Relaxed structures: P3121 Te(10-10) on R3c ZnSnO3(11-20)

3 cells of Te(10-10) on 2 of ZnSnO3(11-20), with [1-213] along [2-201]; the film is strained by +4.4% and +2.2% in the plane and −3.2% along its normal. The learned potential PET-MAD placed the film on the substrate, for up to three pairs of terminations. DFT then relaxed up to 6 Å on each side of the interface, with the rest of the substrate held and the rest of the film rigid, and the same atoms of each slab alone.

The interface (O84Sn28Te54Zn28), relaxed in r2SCAN+rVV10:
194
Lattice="0.5841 7.6424 0 -11.1355 0 0 0 0 53.76" pbc="T T F"
O -6.794 4.895 6.85
O -1.227 4.895 6.85
O -10.466 2.051 7.159
O -4.899 2.051 7.159
O -8.507 7.431 7.226
O -2.939 7.431 7.226
Zn -5.72 3.661 7.729
Zn -0.152 3.661 7.729
Zn -11.042 0.101 7.862
Zn -5.474 0.101 7.862
Sn -8.217 5.562 7.976
Sn -2.65 5.562 7.976
Sn -8.729 1.664 8.051
Sn -3.161 1.664 8.051
O -8.561 3.578 8.675
O -2.993 3.578 8.675
O -10.167 5.89 8.659
O -4.599 5.89 8.659
O -6.961 0.985 8.848
O -1.393 0.985 8.848
O -9.741 0.929 9.664
O -4.174 0.929 9.664
O -5.868 3.554 9.779
O -0.301 3.554 9.779
O -7.373 5.887 9.786
O -1.806 5.887 9.786
Sn -5.466 5.471 10.496
Sn 0.102 5.471 10.496
Sn -5.811 1.674 10.563
Sn -0.243 1.674 10.563
Zn -8.025 3.845 10.571
Zn -2.457 3.845 10.571
Zn -7.724 7.621 10.622
Zn -2.156 7.621 10.622
O -5.603 7.376 11.293
O -0.035 7.376 11.293
O -7.679 2.053 11.395
O -2.111 2.053 11.395
O -9.46 4.785 11.588
O -3.892 4.785 11.588
O -6.68 4.784 12.158
O -1.112 4.784 12.158
O -10.468 2.055 12.351
O -4.9 2.055 12.351
O -8.373 7.38 12.443
O -2.805 7.38 12.443
Zn -5.568 0 13.195
Zn -0.001 0 13.195
Sn -8.585 1.663 13.195
Sn -3.017 1.663 13.195
Zn -5.276 3.821 13.195
Zn 0.291 3.821 13.195
Sn -8.293 5.484 13.195
Sn -2.725 5.484 13.195
O -8.665 3.559 13.948
O -3.097 3.559 13.948
O -10.176 5.876 14.039
O -4.608 5.876 14.039
O -6.972 0.963 14.232
O -1.404 0.963 14.232
O -9.756 0.963 14.792
O -4.188 0.963 14.792
O -7.392 5.876 14.985
O -1.824 5.876 14.985
O -5.881 3.559 15.076
O -0.313 3.559 15.076
Zn -8.352 0 15.829
Zn -2.784 0 15.829
Sn -5.801 1.663 15.829
Sn -0.233 1.663 15.829
Zn -8.06 3.821 15.829
Zn -2.492 3.821 15.829
Sn -5.509 5.484 15.829
Sn 0.059 5.484 15.829
O -5.589 7.38 16.581
O -0.021 7.38 16.581
O -7.684 2.055 16.673
O -2.116 2.055 16.673
O -9.464 4.784 16.866
O -3.896 4.784 16.866
O -6.68 4.784 17.426
O -1.112 4.784 17.426
O -10.468 2.055 17.619
O -4.9 2.055 17.619
O -8.373 7.38 17.71
O -2.805 7.38 17.71
Zn -5.568 0 18.463
Zn -0.001 0 18.463
Sn -8.585 1.663 18.463
Sn -3.017 1.663 18.463
Zn -5.276 3.821 18.463
Zn 0.291 3.821 18.463
Sn -8.293 5.484 18.463
Sn -2.725 5.484 18.463
O -8.665 3.559 19.215
O -3.097 3.559 19.215
O -10.176 5.876 19.307
O -4.608 5.876 19.307
O -6.96 0.972 19.496
O -1.397 0.974 19.498
O -9.749 0.974 20.078
O -4.183 0.966 20.077
O -7.37 5.874 20.242
O -1.818 5.843 20.259
O -0.305 3.55 20.364
O -5.872 3.563 20.36
Zn -8.025 3.838 21.049
Sn -5.785 1.659 21.127
Sn -0.214 1.666 21.132
Zn -2.483 3.822 21.066
Sn -5.498 5.488 21.091
Sn 0.061 5.465 21.105
Zn -7.76 7.632 21.078
Zn -2.179 7.622 21.071
O -5.629 7.381 21.846
O -0.052 7.374 21.8
O -7.685 2.082 21.869
O -2.102 2.082 21.903
O -9.416 4.82 22.02
O -3.854 4.806 22.07
O -6.672 4.824 22.769
O -1.061 4.803 22.809
O -4.937 2.134 22.938
O -2.84 7.407 22.933
O -10.524 1.958 23.04
O -8.358 7.408 22.98
Sn -3.05 1.681 23.632
Sn -8.519 1.726 23.658
Zn -5.122 3.963 23.72
Sn -8.396 5.48 23.671
Sn -2.754 5.509 23.735
Zn 0.517 7.617 23.676
Zn -5.439 7.401 23.82
Zn 0.296 3.971 24.043
O -8.834 3.573 24.384
O -3.128 3.531 24.463
O -4.619 5.797 24.477
O -10.162 5.947 24.553
O -1.539 0.832 24.672
O -7.082 1 24.766
Te -1.425 6.928 26.229
Te -4.611 0.444 26.381
Te -0.71 2.837 26.396
Te -7.719 5.399 26.595
Te -9.217 2.157 27.186
Te -5.055 4.791 27.341
Te -1.682 4.736 28.207
Te -8.967 7.27 28.345
Te -5.512 2.237 28.4
Te -9.844 4.226 30.015
Te -5.894 6.771 30.027
Te -2.588 1.636 30.073
Te 0.013 0.977 31.002
Te -7.216 3.525 31.002
Te -3.31 6.072 31.002
Te -7.563 0.871 32.005
Te -3.656 3.418 32.005
Te 0.25 5.966 32.005
Te -4.512 0.439 33.748
Te -0.606 2.986 33.748
Te -7.834 5.534 33.748
Te -9.169 2.251 34.746
Te -5.263 4.798 34.746
Te -1.356 7.346 34.746
Te -5.609 2.145 35.749
Te -1.703 4.692 35.749
Te -8.932 7.24 35.749
Te -2.559 1.713 37.492
Te -9.788 4.26 37.492
Te -5.881 6.808 37.492
Te 0.013 0.977 38.49
Te -7.216 3.525 38.49
Te -3.31 6.072 38.49
Te -7.563 0.871 39.493
Te -3.656 3.418 39.493
Te 0.25 5.966 39.493
Te -4.512 0.439 41.236
Te -0.606 2.986 41.236
Te -7.834 5.534 41.236
Te -9.169 2.251 42.234
Te -5.263 4.798 42.234
Te -1.356 7.346 42.234
Te -5.655 2.159 43.198
Te -1.748 4.706 43.198
Te -8.977 7.254 43.198
Te -2.636 1.785 44.975
Te -9.865 4.332 44.975
Te -5.959 6.88 44.975
Te -0.076 1.08 46.04
Te -7.305 3.627 46.04
Te -3.399 6.175 46.04
Te -7.577 1.018 46.915
Te -3.671 3.566 46.915
Te 0.236 6.113 46.915

The strained slab of P3121 Te(10-10) alone (Te54), relaxed in r2SCAN+rVV10:
54
Lattice="0.5841 7.6424 0 -11.1355 0 0 0 0 33.6" pbc="T T F"
Te -4.543 0.369 6.539
Te -0.636 2.916 6.54
Te -7.865 5.464 6.541
Te -9.241 2.178 7.452
Te -5.334 4.725 7.452
Te -1.428 7.272 7.452
Te -5.711 2.049 8.452
Te -1.804 4.597 8.453
Te -9.034 7.146 8.453
Te -2.696 1.656 10.221
Te -9.925 4.203 10.221
Te -6.019 6.75 10.221
Te -0.107 0.966 11.186
Te -7.336 3.514 11.186
Te -3.429 6.061 11.186
Te -7.682 0.86 12.189
Te -3.776 3.407 12.189
Te 0.131 5.955 12.189
Te -4.632 0.428 13.932
Te -0.725 2.975 13.932
Te -7.954 5.523 13.932
Te -9.289 2.24 14.93
Te -5.383 4.787 14.93
Te -1.476 7.335 14.93
Te -5.729 2.134 15.933
Te -1.822 4.681 15.933
Te -9.051 7.228 15.933
Te -2.678 1.702 17.676
Te -9.907 4.249 17.676
Te -6.001 6.797 17.676
Te -0.107 0.966 18.674
Te -7.336 3.514 18.674
Te -3.429 6.061 18.674
Te -7.682 0.86 19.677
Te -3.776 3.407 19.677
Te 0.131 5.955 19.677
Te -4.632 0.428 21.42
Te -0.725 2.975 21.42
Te -7.954 5.523 21.42
Te -9.289 2.24 22.418
Te -5.383 4.787 22.418
Te -1.476 7.335 22.418
Te -5.774 2.148 23.382
Te -1.868 4.695 23.382
Te -9.097 7.242 23.382
Te -2.756 1.774 25.159
Te -9.985 4.321 25.159
Te -6.078 6.869 25.159
Te -0.196 1.069 26.224
Te -7.425 3.616 26.224
Te -3.518 6.163 26.224
Te -7.697 1.007 27.099
Te -3.79 3.555 27.099
Te 0.116 6.102 27.099
